Relaxed structures: Fm-3m NaI(110) on P-62m CaP(10-10)

3 cells of NaI(110) on 2 of CaP(10-10), with [1-1-2] along [1-210]; the film is strained by +3.2% and −2.4% in the plane and −0.3% along its normal. The learned potential PET-MAD placed the film on the substrate, for up to three pairs of terminations. DFT then relaxed up to 6 Å on each side of the interface, with the rest of the substrate held and the rest of the film rigid, and the same atoms of each slab alone.

The interface (48 Ca, 24 I, 24 Na and 48 P atoms), relaxed in r2SCAN+rVV10:
144
Lattice="0 7.626 0 -11.4084 0 0 0 0 56" pbc="T T F"
Ca -8.556 5.466 6.813
Ca -2.852 5.466 6.813
P -10.304 7.566 6.847
P -6.817 7.575 6.846
P -4.599 7.566 6.847
P -1.113 7.575 6.846
Ca -5.704 2.434 7.088
Ca 0.001 2.434 7.088
P -9.682 3.79 8.933
P -7.43 3.786 8.93
P -3.978 3.79 8.933
P -1.726 3.786 8.93
Ca -8.556 1.046 8.98
Ca -2.852 1.046 8.98
Ca -5.707 6.144 9.049
Ca -0.003 6.144 9.049
Ca -5.704 2.622 11.043
Ca 0 2.622 11.043
P -10.261 0 11.193
P -6.852 0 11.193
P -4.557 0 11.193
P -1.147 0 11.193
Ca -8.556 5.176 11.352
Ca -2.852 5.176 11.352
Ca -8.556 1.363 13.235
Ca -2.852 1.363 13.235
P -10.261 3.813 13.394
P -6.852 3.813 13.394
P -4.557 3.813 13.394
P -1.147 3.813 13.394
Ca -5.704 6.451 13.561
Ca 0 6.451 13.561
P -9.674 0 15.596
P -7.439 0 15.596
P -3.97 0 15.596
P -1.734 0 15.596
Ca -5.704 2.349 15.596
Ca 0 2.349 15.596
Ca -8.556 4.9 15.596
Ca -2.852 4.9 15.596
Ca -5.704 6.451 17.63
Ca 0 6.451 17.63
P -10.261 3.813 17.797
P -6.852 3.813 17.797
P -4.557 3.813 17.797
P -1.147 3.813 17.797
Ca -8.556 1.363 17.957
Ca -2.852 1.363 17.957
Ca -8.556 5.176 19.839
Ca -2.852 5.176 19.839
P -10.261 0 19.999
P -6.852 0 19.999
P -4.557 0 19.999
P -1.147 0 19.999
Ca -5.704 2.638 20.165
Ca 0 2.638 20.165
Ca -8.556 1.087 22.2
Ca -2.852 1.087 22.2
P -9.674 3.813 22.2
P -7.439 3.813 22.2
P -3.97 3.813 22.2
P -1.734 3.813 22.2
Ca -5.704 6.162 22.2
Ca 0 6.162 22.2
Ca -5.704 2.638 24.235
Ca 0 2.638 24.235
P -10.261 0 24.401
P -6.852 0 24.401
P -4.557 0 24.401
P -1.147 0 24.401
Ca -8.556 5.176 24.561
Ca -2.852 5.176 24.561
Ca -8.558 1.367 26.435
Ca -2.849 1.359 26.449
P -10.26 3.811 26.576
P -6.851 3.822 26.57
P -4.544 3.825 26.571
P -1.156 3.813 26.584
Ca -5.699 6.449 26.764
Ca 0 6.442 26.768
Ca -0.01 2.316 28.75
P -7.437 0.013 28.792
P -3.973 0.019 28.824
Ca -5.683 2.397 28.757
Ca -8.559 4.866 28.793
Ca -2.841 4.903 28.814
P -9.676 7.598 28.82
P -1.721 7.607 28.862
Ca -5.774 6.397 30.75
Ca -11.336 6.274 30.823
P -10.266 3.663 30.911
P -6.822 3.836 30.901
P -4.557 3.92 30.932
Ca -8.453 1.529 31.024
Ca -2.911 1.579 31.023
P -1.131 3.756 30.976
I -8.946 6.558 32.926
I -5.339 0.933 33.029
Na -2.864 4.814 33.058
I -1.376 0.038 33.402
Na -11.104 2.784 33.364
Na -6.67 3.828 33.662
Na -7.214 7.373 35.09
I -8.764 2.193 35.53
Na -10.818 6.473 35.612
Na -3.257 1.036 35.744
I -1.265 3.849 35.734
I -4.865 5.782 35.766
I -8.75 5.513 37.837
Na -10.603 2.756 37.946
I -1.112 0.106 37.957
I -4.881 2.472 38.023
Na -2.984 5.065 38.071
Na -6.73 0.119 38.291
I -8.668 1.388 40.269
Na -2.964 1.388 40.269
Na -6.766 3.93 40.269
I -1.062 3.93 40.269
Na -10.569 6.472 40.269
I -4.865 6.472 40.269
Na -6.766 0.117 42.517
I -1.062 0.117 42.517
Na -10.569 2.659 42.517
I -4.865 2.659 42.517
I -8.668 5.201 42.517
Na -2.964 5.201 42.517
I -8.668 1.388 44.766
Na -2.964 1.388 44.766
Na -6.766 3.93 44.766
I -1.062 3.93 44.766
Na -10.569 6.472 44.766
I -4.865 6.472 44.766
I -1.061 0.124 46.972
I -4.864 2.666 46.972
I -8.667 5.208 46.972
Na -6.76 0.122 47.112
Na -10.562 2.664 47.112
Na -2.957 5.206 47.112
Na -2.965 1.397 49.015
Na -6.768 3.939 49.015
Na -10.571 6.481 49.015
I -8.665 1.392 49.291
I -1.059 3.934 49.291
I -4.862 6.476 49.291

The strained slab of Fm-3m NaI(110) alone (24 I and 24 Na atoms), relaxed in r2SCAN+rVV10:
48
Lattice="0 7.626 0 -11.4084 0 0 0 0 28.8" pbc="T T F"
I -1.045 0.123 6.508
I -4.848 2.665 6.508
I -8.651 5.207 6.508
Na -6.755 0.125 6.806
Na -10.558 2.667 6.806
Na -2.952 5.209 6.806
Na -2.946 1.393 8.678
Na -6.748 3.935 8.678
Na -10.551 6.477 8.678
I -8.653 1.396 8.85
I -1.047 3.938 8.85
I -4.85 6.48 8.85
I -1.047 0.119 11.021
I -4.85 2.662 11.021
I -8.653 5.204 11.021
Na -6.753 0.118 11.078
Na -10.556 2.66 11.078
Na -2.95 5.202 11.078
I -8.653 1.387 13.269
Na -2.949 1.387 13.269
Na -6.752 3.929 13.269
I -1.048 3.929 13.269
Na -10.555 6.471 13.269
I -4.85 6.471 13.269
Na -6.752 0.116 15.518
I -1.048 0.116 15.518
Na -10.555 2.658 15.518
I -4.85 2.658 15.518
I -8.653 5.2 15.518
Na -2.949 5.2 15.518
I -8.653 1.387 17.767
Na -2.949 1.387 17.767
Na -6.752 3.929 17.767
I -1.048 3.929 17.767
Na -10.555 6.471 17.767
I -4.85 6.471 17.767
I -1.046 0.122 19.973
I -4.849 2.664 19.973
I -8.652 5.207 19.973
Na -6.745 0.121 20.113
Na -10.548 2.663 20.113
Na -2.942 5.205 20.113
Na -2.95 1.395 22.016
Na -6.753 3.937 22.016
Na -10.556 6.479 22.016
I -8.65 1.391 22.292
I -1.044 3.933 22.292
I -4.847 6.475 22.292
